Relaxed structures: P-43m Cu3NbSe4(100) on F-43m GaAs(100)

2 cells of Cu3NbSe4(100) on 4 of GaAs(100), with [011] along [01-1]; the film is strained by +0.5% and +0.5% in the plane and −0.1% along its normal. The learned potential PET-MAD placed the film on the substrate, for up to three pairs of terminations. DFT then relaxed up to 6 Å on each side of the interface, with the rest of the substrate held and the rest of the film rigid, and the same atoms of each slab alone.

The interface (32 As, 24 Cu, 32 Ga, 8 Nb and 32 Se atoms), relaxed in r2SCAN+rVV10:
128
Lattice="0 7.9899 0 -7.9899 0 0 0 0 57.6" pbc="T T F"
Ga 0.001 -0.001 7.074
Ga -3.994 3.994 7.074
As -3.998 1.708 7.168
As -0.006 2.286 7.168
As -0.003 5.703 7.168
As -4.001 6.281 7.168
Ga -5.996 1.995 8.676
Ga -2.002 1.996 8.675
Ga -5.997 5.991 8.675
Ga -2.001 5.99 8.676
As -5.991 3.991 10.122
As -2 3.992 10.123
As -5.995 7.987 10.123
As -1.996 7.986 10.122
Ga -3.995 0 11.531
Ga 0 0 11.531
Ga -3.995 3.995 11.531
Ga 0 3.995 11.531
As -3.995 1.998 12.943
As 0 1.998 12.943
As -3.995 5.992 12.943
As 0 5.992 12.943
Ga -5.992 1.998 14.356
Ga -1.998 1.998 14.356
Ga -5.992 5.992 14.356
Ga -1.998 5.992 14.356
As -5.992 0 15.768
As -1.998 0 15.768
As -5.992 3.995 15.768
As -1.998 3.995 15.768
Ga -3.995 0 17.181
Ga 0 0 17.181
Ga -3.995 3.995 17.181
Ga 0 3.995 17.181
As -3.995 1.998 18.593
As 0 1.998 18.593
As -3.995 5.992 18.593
As 0 5.992 18.593
Ga -5.992 1.998 20.005
Ga -1.998 1.998 20.005
Ga -5.992 5.992 20.005
Ga -1.998 5.992 20.005
As -5.992 0 21.418
As -1.998 0 21.418
As -5.992 3.995 21.418
As -1.998 3.995 21.418
Ga -3.995 0.001 22.83
Ga -3.995 3.996 22.828
Ga 0 3.996 22.831
Ga 0 0.001 22.851
As -3.995 1.999 24.234
As -3.995 5.993 24.234
As 0 2.013 24.259
As 0 5.979 24.259
Ga -5.978 2.073 25.668
Ga -2.012 2.073 25.668
Ga -5.978 5.92 25.668
Ga -2.012 5.92 25.668
As -6.121 0.002 27.027
As -1.869 0.002 27.027
As -5.685 3.997 27.209
As -2.306 3.996 27.209
Ga -0.001 3.997 27.721
Ga -3.995 0.002 28.037
Cu 0 0.002 28.387
Se -3.995 1.982 29.828
Se 0 1.989 29.821
Se -3.994 6.013 29.828
Se 0 6.005 29.821
Cu -5.999 1.99 31.226
Cu -1.991 1.99 31.225
Nb 0 3.998 31.215
Cu -5.998 6.005 31.225
Cu -1.99 6.006 31.226
Nb -3.995 0.003 31.268
Se -6.01 0.002 32.649
Se -1.979 0.004 32.649
Se -5.981 3.998 32.625
Se -2.007 3.997 32.625
Cu -3.994 0.003 34.029
Cu 0.001 3.998 34.008
Se -7.982 1.995 35.41
Se -4.001 2.005 35.412
Se -3.987 5.99 35.41
Se -0.006 6 35.412
Nb -3.994 0.001 36.82
Cu -5.993 1.997 36.829
Cu -1.996 1.997 36.814
Nb -7.989 3.995 36.82
Cu -5.991 5.992 36.814
Cu -1.998 5.992 36.829
Se -1.993 0.005 38.233
Se -5.988 4 38.233
Se -2.001 3.99 38.231
Se -5.996 7.985 38.231
Cu -3.995 0.002 39.629
Cu 0 3.997 39.629
Se -7.982 1.995 41.025
Se -4.001 2.005 41.027
Se -3.987 5.99 41.025
Se -0.006 6 41.027
Nb -3.994 0.001 42.436
Cu -5.993 1.997 42.444
Cu -1.996 1.997 42.43
Nb -7.989 3.995 42.436
Cu -5.991 5.992 42.43
Cu -1.998 5.992 42.444
Se -1.993 0.005 43.848
Se -5.988 4 43.848
Se -2.001 3.99 43.847
Se -5.996 7.985 43.847
Cu -3.995 0.002 45.244
Cu 0 3.997 45.244
Se -0.001 1.991 46.599
Se -0.003 6 46.601
Se -3.996 1.985 46.666
Se -3.994 6.006 46.667
Cu -6.02 1.956 48.03
Cu -1.975 1.953 48.027
Nb 0 3.995 47.981
Cu -6.018 6.037 48.027
Cu -1.971 6.036 48.034
Nb -3.996 0 48.123
Se -6.022 0 49.446
Se -1.97 0 49.449
Se -5.96 3.994 49.429
Se -2.031 3.996 49.424
Cu -0.001 3.994 50.562

The strained slab of P-43m Cu3NbSe4(100) alone (24 Cu, 8 Nb and 32 Se atoms), relaxed in r2SCAN+rVV10:
64
Lattice="0 7.9899 0 -7.9899 0 0 0 0 34.56" pbc="T T F"
Se -7.973 2.002 6.88
Se -7.972 5.99 6.873
Se -3.978 1.995 6.964
Se -3.976 6.005 6.962
Cu -7.984 7.986 8.239
Nb -3.979 0.004 8.31
Cu -5.975 2.001 8.342
Cu -1.981 1.999 8.343
Nb -7.973 3.998 8.295
Cu -5.975 5.997 8.338
Cu -1.978 6 8.341
Se -5.99 4 9.735
Se -1.967 4 9.734
Se -5.981 0.003 9.79
Se -1.981 0.006 9.796
Cu -7.974 4.001 11.121
Cu -3.985 0.005 11.174
Se -7.97 1.996 12.532
Se -3.989 2.006 12.534
Se -7.984 6.001 12.534
Se -3.975 5.991 12.532
Nb -3.982 0.002 13.943
Cu -1.984 1.999 13.936
Nb -7.977 3.997 13.943
Cu -5.979 5.994 13.936
Cu -5.981 1.999 13.951
Cu -1.986 5.994 13.951
Se -1.981 0.007 15.355
Se -5.976 4.002 15.355
Se -1.989 3.992 15.353
Se -5.984 7.987 15.353
Cu -3.983 0.004 16.751
Cu -7.978 3.999 16.751
Se -7.97 1.996 18.147
Se -3.989 2.006 18.149
Se -7.984 6.001 18.149
Se -3.975 5.991 18.147
Nb -3.982 0.002 19.558
Cu -5.981 1.999 19.566
Cu -1.984 1.999 19.552
Nb -7.977 3.997 19.558
Cu -5.979 5.994 19.552
Cu -1.986 5.994 19.566
Se -1.981 0.007 20.97
Se -5.976 4.002 20.97
Se -1.989 3.992 20.969
Se -5.984 7.987 20.969
Cu -3.983 0.004 22.366
Cu -7.978 3.999 22.366
Se -7.979 1.993 23.721
Se -7.981 6.001 23.723
Se -3.984 1.986 23.788
Se -3.982 6.007 23.789
Cu -1.963 1.954 25.149
Nb -7.978 3.996 25.103
Cu -6.006 6.038 25.149
Nb -3.984 0.002 25.245
Cu -6.008 1.957 25.152
Cu -1.959 6.037 25.156
Se -2.018 3.997 26.547
Se -6.01 0.001 26.568
Se -1.958 0.002 26.571
Se -5.948 3.995 26.551
Cu -7.979 3.995 27.684

The interface (32 As, 24 Cu, 32 Ga, 8 Nb and 32 Se atoms), relaxed in r2SCAN+rVV10:
128
Lattice="0 7.9899 0 -7.9899 0 0 0 0 60.48" pbc="T T F"
As -3.993 1.977 7.016
As -7.988 5.972 7.016
Ga -5.493 1.994 8.802
Ga -2.501 1.994 8.808
Ga -6.496 5.989 8.808
Ga -1.498 5.989 8.802
As -5.992 3.991 10.129
As -1.999 3.994 10.128
As -5.993 7.989 10.128
As -1.997 7.986 10.129
Ga 0 0.022 11.561
Ga -3.995 4.017 11.561
Ga -0.001 3.974 11.56
Ga -3.996 7.969 11.56
As -3.995 1.998 12.976
As 0 1.998 12.976
As -3.995 5.992 12.976
As 0 5.992 12.976
Ga -5.992 1.998 14.388
Ga -1.998 1.998 14.388
Ga -5.992 5.992 14.388
Ga -1.998 5.992 14.388
As -5.992 0 15.801
As -1.998 0 15.801
As -5.992 3.995 15.801
As -1.998 3.995 15.801
Ga -3.995 0 17.213
Ga 0 0 17.213
Ga -3.995 3.995 17.213
Ga 0 3.995 17.213
As -3.995 1.998 18.626
As 0 1.998 18.626
As -3.995 5.992 18.626
As 0 5.992 18.626
Ga -5.992 1.998 20.038
Ga -1.998 1.998 20.038
Ga -5.992 5.992 20.038
Ga -1.998 5.992 20.038
As -5.992 0 21.45
As -1.998 0 21.45
As -5.992 3.995 21.45
As -1.998 3.995 21.45
Ga -3.995 0 22.863
Ga 0 0 22.863
Ga -3.995 3.995 22.863
Ga 0 3.995 22.863
As -7.988 1.998 24.285
As -3.997 1.998 24.265
As -7.978 5.993 24.277
As -4.004 5.994 24.287
Ga -5.972 2 25.697
Ga -2.018 2.001 25.686
Ga -6.008 5.996 25.729
Ga -1.982 5.997 25.679
As -1.998 4.006 27.106
As -1.995 7.987 27.108
As -5.951 0.017 27.158
As -5.95 3.985 27.156
Ga -7.979 0.479 28.437
Ga -7.98 3.524 28.43
Ga -3.949 4.534 28.502
Ga -3.948 7.459 28.5
As -0.427 2.006 30.191
As -3.93 5.998 30.304
Cu -6.536 2.026 31.529
Se -5.894 0.041 32.727
Se -1.862 0.056 32.729
Se -5.895 4.011 32.725
Se -1.859 3.998 32.728
Cu -3.829 0.052 34.127
Cu -3.828 4.001 34.123
Nb -1.858 6.022 34.059
Cu -7.891 0.065 34.154
Nb -5.838 2.027 34.171
Cu -7.89 3.991 34.155
Se -7.858 6.024 35.511
Se -3.862 6.021 35.496
Se -7.837 2.027 35.585
Se -3.821 2.028 35.55
Cu -5.819 2.03 36.939
Cu -1.865 6.025 36.896
Se -5.835 0.026 38.31
Se -1.854 0.036 38.312
Se -5.849 4.031 38.312
Se -1.84 4.021 38.31
Cu -7.838 0.029 39.715
Cu -3.846 0.029 39.729
Nb -5.842 2.027 39.721
Cu -7.841 4.024 39.729
Cu -3.843 4.024 39.715
Nb -1.847 6.022 39.721
Se -7.844 2.022 41.132
Se -3.841 2.031 41.133
Se -7.835 6.026 41.133
Se -3.849 6.017 41.132
Cu -5.843 2.029 42.529
Cu -1.848 6.024 42.529
Se -5.835 0.026 43.925
Se -1.854 0.036 43.928
Se -5.849 4.031 43.928
Se -1.84 4.021 43.925
Cu -7.838 0.029 45.33
Cu -3.846 0.029 45.344
Nb -5.842 2.027 45.336
Cu -7.841 4.024 45.344
Cu -3.843 4.024 45.33
Nb -1.847 6.022 45.336
Se -7.844 2.022 46.747
Se -3.841 2.031 46.748
Se -7.835 6.026 46.748
Se -3.849 6.017 46.747
Cu -5.843 2.029 48.144
Cu -1.848 6.024 48.144
Se -1.851 0.036 49.501
Se -1.849 4.018 49.5
Se -5.841 0.042 49.567
Se -5.844 4.011 49.566
Cu -7.866 0.073 50.928
Cu -3.819 0.072 50.934
Cu -7.867 3.982 50.93
Cu -3.822 3.979 50.927
Nb -1.848 6.021 50.881
Nb -5.844 2.026 51.023
Se -7.869 2.026 52.346
Se -3.817 2.027 52.349
Se -7.808 6.02 52.329
Se -3.878 6.022 52.325
Cu -1.849 6.02 53.463
